Relaxed structures from a DFT study of a single Ir adatom at an A step (with a square microfacet), with In in every second site of its edge, of Ir(111)

They can include metastable forms and reference structures, such as a clean host or a free molecule. Learned potentials proposed many of the starting structures, and made any amorphous part.

A clean slab (In2Ir78), relaxed in r2SCAN+rVV10 with the first 40 atoms held:
80
Lattice="10.8442 0 0 0 11.1779 0 0 0 24.3" pbc="T T F"
Ir 0 1.315 2
Ir 2.711 1.315 2
Ir 5.422 1.315 2
Ir 8.133 1.315 2
Ir 1.356 10.192 2.465
Ir 4.067 10.192 2.465
Ir 6.778 10.192 2.465
Ir 9.489 10.192 2.465
Ir 0 7.89 2.93
Ir 2.711 7.89 2.93
Ir 5.422 7.89 2.93
Ir 8.133 7.89 2.93
Ir 1.356 5.589 3.395
Ir 4.067 5.589 3.395
Ir 6.778 5.589 3.395
Ir 9.489 5.589 3.395
Ir 0 3.288 3.86
Ir 2.711 3.288 3.86
Ir 5.422 3.288 3.86
Ir 8.133 3.288 3.86
Ir 1.356 0.986 4.325
Ir 4.067 0.986 4.325
Ir 6.778 0.986 4.325
Ir 9.489 0.986 4.325
Ir 0 9.863 4.79
Ir 2.711 9.863 4.79
Ir 5.422 9.863 4.79
Ir 8.133 9.863 4.79
Ir 1.356 7.562 5.255
Ir 4.067 7.562 5.255
Ir 6.778 7.562 5.255
Ir 9.489 7.562 5.255
Ir 0 5.26 5.719
Ir 2.711 5.26 5.719
Ir 5.422 5.26 5.719
Ir 8.133 5.26 5.719
Ir 1.356 2.959 6.184
Ir 4.067 2.959 6.184
Ir 6.778 2.959 6.184
Ir 9.489 2.959 6.184
Ir 0.001 0.669 6.64
Ir 2.71 0.669 6.64
Ir 5.423 0.669 6.64
Ir 8.132 0.669 6.64
Ir 4.067 9.545 7.067
Ir 9.489 9.545 7.067
Ir 1.356 9.552 7.067
Ir 6.778 9.552 7.067
Ir 2.713 7.26 7.55
Ir 5.42 7.26 7.55
Ir 8.135 7.26 7.55
Ir 10.842 7.26 7.55
Ir 1.356 4.939 7.989
Ir 4.067 4.943 8.005
Ir 6.778 4.939 7.989
Ir 9.489 4.943 8.005
Ir 2.715 2.617 8.479
Ir 5.419 2.617 8.479
Ir 8.137 2.617 8.479
Ir 10.841 2.617 8.479
Ir 1.356 0.317 9.031
Ir 4.067 0.304 8.958
Ir 6.778 0.317 9.031
Ir 9.489 0.304 8.958
Ir 0.012 9.217 9.355
Ir 2.699 9.217 9.355
Ir 5.434 9.217 9.355
Ir 8.121 9.217 9.355
Ir 1.356 6.918 9.827
Ir 4.067 6.924 9.835
Ir 6.778 6.918 9.827
Ir 9.489 6.924 9.835
Ir 0.017 4.691 10.265
Ir 2.695 4.691 10.265
Ir 5.439 4.691 10.265
Ir 8.117 4.691 10.265
Ir 1.356 2.443 10.71
Ir 6.778 2.443 10.71
In 4.067 2.245 11.101
In 9.489 2.245 11.101

A clean slab (In2Ir78), relaxed in PBEsol with the first 40 atoms held:
80
Lattice="10.834 0 0 0 11.1674 0 0 0 24.2772" pbc="T T F"
Ir 0 1.314 1.998
Ir 2.708 1.314 1.998
Ir 5.417 1.314 1.998
Ir 8.125 1.314 1.998
Ir 1.354 10.182 2.463
Ir 4.063 10.182 2.463
Ir 6.771 10.182 2.463
Ir 9.48 10.182 2.463
Ir 0 7.883 2.927
Ir 2.708 7.883 2.927
Ir 5.417 7.883 2.927
Ir 8.125 7.883 2.927
Ir 1.354 5.584 3.392
Ir 4.063 5.584 3.392
Ir 6.771 5.584 3.392
Ir 9.48 5.584 3.392
Ir 0 3.284 3.856
Ir 2.708 3.284 3.856
Ir 5.417 3.284 3.856
Ir 8.125 3.284 3.856
Ir 1.354 0.985 4.321
Ir 4.063 0.985 4.321
Ir 6.771 0.985 4.321
Ir 9.48 0.985 4.321
Ir 0 9.854 4.785
Ir 2.708 9.854 4.785
Ir 5.417 9.854 4.785
Ir 8.125 9.854 4.785
Ir 1.354 7.554 5.25
Ir 4.063 7.554 5.25
Ir 6.771 7.554 5.25
Ir 9.48 7.554 5.25
Ir 0 5.255 5.714
Ir 2.708 5.255 5.714
Ir 5.417 5.255 5.714
Ir 8.125 5.255 5.714
Ir 1.354 2.956 6.179
Ir 4.063 2.956 6.179
Ir 6.771 2.956 6.179
Ir 9.48 2.956 6.179
Ir 0.002 0.667 6.634
Ir 2.707 0.667 6.634
Ir 5.419 0.667 6.634
Ir 8.124 0.667 6.634
Ir 1.354 9.541 7.063
Ir 4.063 9.536 7.064
Ir 6.771 9.541 7.063
Ir 9.48 9.536 7.064
Ir 2.71 7.25 7.54
Ir 5.416 7.25 7.54
Ir 8.127 7.25 7.54
Ir 10.833 7.25 7.54
Ir 1.354 4.934 7.982
Ir 4.063 4.936 7.999
Ir 6.771 4.934 7.982
Ir 9.48 4.936 7.999
Ir 2.712 2.616 8.47
Ir 5.413 2.616 8.47
Ir 8.129 2.616 8.47
Ir 10.83 2.616 8.47
Ir 4.063 0.302 8.947
Ir 9.48 0.302 8.947
Ir 1.354 0.318 9.016
Ir 6.771 0.318 9.016
Ir 0.012 9.206 9.346
Ir 2.697 9.206 9.346
Ir 5.429 9.206 9.346
Ir 8.114 9.206 9.346
Ir 1.354 6.913 9.815
Ir 4.063 6.917 9.823
Ir 6.771 6.913 9.815
Ir 9.48 6.917 9.823
Ir 0.017 4.688 10.255
Ir 2.692 4.688 10.255
Ir 5.434 4.688 10.255
Ir 8.109 4.688 10.255
Ir 1.354 2.444 10.696
Ir 6.771 2.444 10.696
In 4.063 2.249 11.09
In 9.48 2.249 11.09

A clean slab (In2Ir78), relaxed in RPBE with the first 40 atoms held:
80
Lattice="10.9924 0 0 0 11.3307 0 0 0 24.6322" pbc="T T F"
Ir 0 1.333 2.027
Ir 2.748 1.333 2.027
Ir 5.496 1.333 2.027
Ir 8.244 1.333 2.027
Ir 1.374 10.331 2.499
Ir 4.122 10.331 2.499
Ir 6.87 10.331 2.499
Ir 9.618 10.331 2.499
Ir 0 7.998 2.97
Ir 2.748 7.998 2.97
Ir 5.496 7.998 2.97
Ir 8.244 7.998 2.97
Ir 1.374 5.665 3.441
Ir 4.122 5.665 3.441
Ir 6.87 5.665 3.441
Ir 9.618 5.665 3.441
Ir 0 3.333 3.913
Ir 2.748 3.333 3.913
Ir 5.496 3.333 3.913
Ir 8.244 3.333 3.913
Ir 1.374 1 4.384
Ir 4.122 1 4.384
Ir 6.87 1 4.384
Ir 9.618 1 4.384
Ir 0 9.998 4.855
Ir 2.748 9.998 4.855
Ir 5.496 9.998 4.855
Ir 8.244 9.998 4.855
Ir 1.374 7.665 5.326
Ir 4.122 7.665 5.326
Ir 6.87 7.665 5.326
Ir 9.618 7.665 5.326
Ir 0 5.332 5.798
Ir 2.748 5.332 5.798
Ir 5.496 5.332 5.798
Ir 8.244 5.332 5.798
Ir 1.374 2.999 6.269
Ir 4.122 2.999 6.269
Ir 6.87 2.999 6.269
Ir 9.618 2.999 6.269
Ir 0.002 0.679 6.725
Ir 2.747 0.679 6.725
Ir 5.498 0.679 6.725
Ir 8.243 0.679 6.725
Ir 1.374 9.682 7.16
Ir 4.122 9.675 7.16
Ir 6.87 9.682 7.16
Ir 9.618 9.675 7.16
Ir 2.75 7.357 7.647
Ir 5.494 7.357 7.647
Ir 8.246 7.357 7.647
Ir 10.991 7.357 7.647
Ir 1.374 5.005 8.093
Ir 4.122 5.007 8.112
Ir 6.87 5.005 8.093
Ir 9.618 5.007 8.112
Ir 2.754 2.65 8.597
Ir 5.491 2.65 8.597
Ir 8.25 2.65 8.597
Ir 10.987 2.65 8.597
Ir 1.374 0.322 9.147
Ir 4.122 0.305 9.07
Ir 6.87 0.322 9.147
Ir 9.618 0.305 9.07
Ir 0.013 9.343 9.478
Ir 2.736 9.343 9.478
Ir 5.509 9.343 9.478
Ir 8.232 9.343 9.478
Ir 1.374 7.017 9.955
Ir 4.122 7.02 9.963
Ir 6.87 7.017 9.955
Ir 9.618 7.02 9.963
Ir 0.019 4.764 10.402
Ir 2.73 4.764 10.402
Ir 5.515 4.764 10.402
Ir 8.226 4.764 10.402
Ir 1.374 2.493 10.855
Ir 6.87 2.493 10.855
In 4.122 2.273 11.31
In 9.618 2.273 11.31
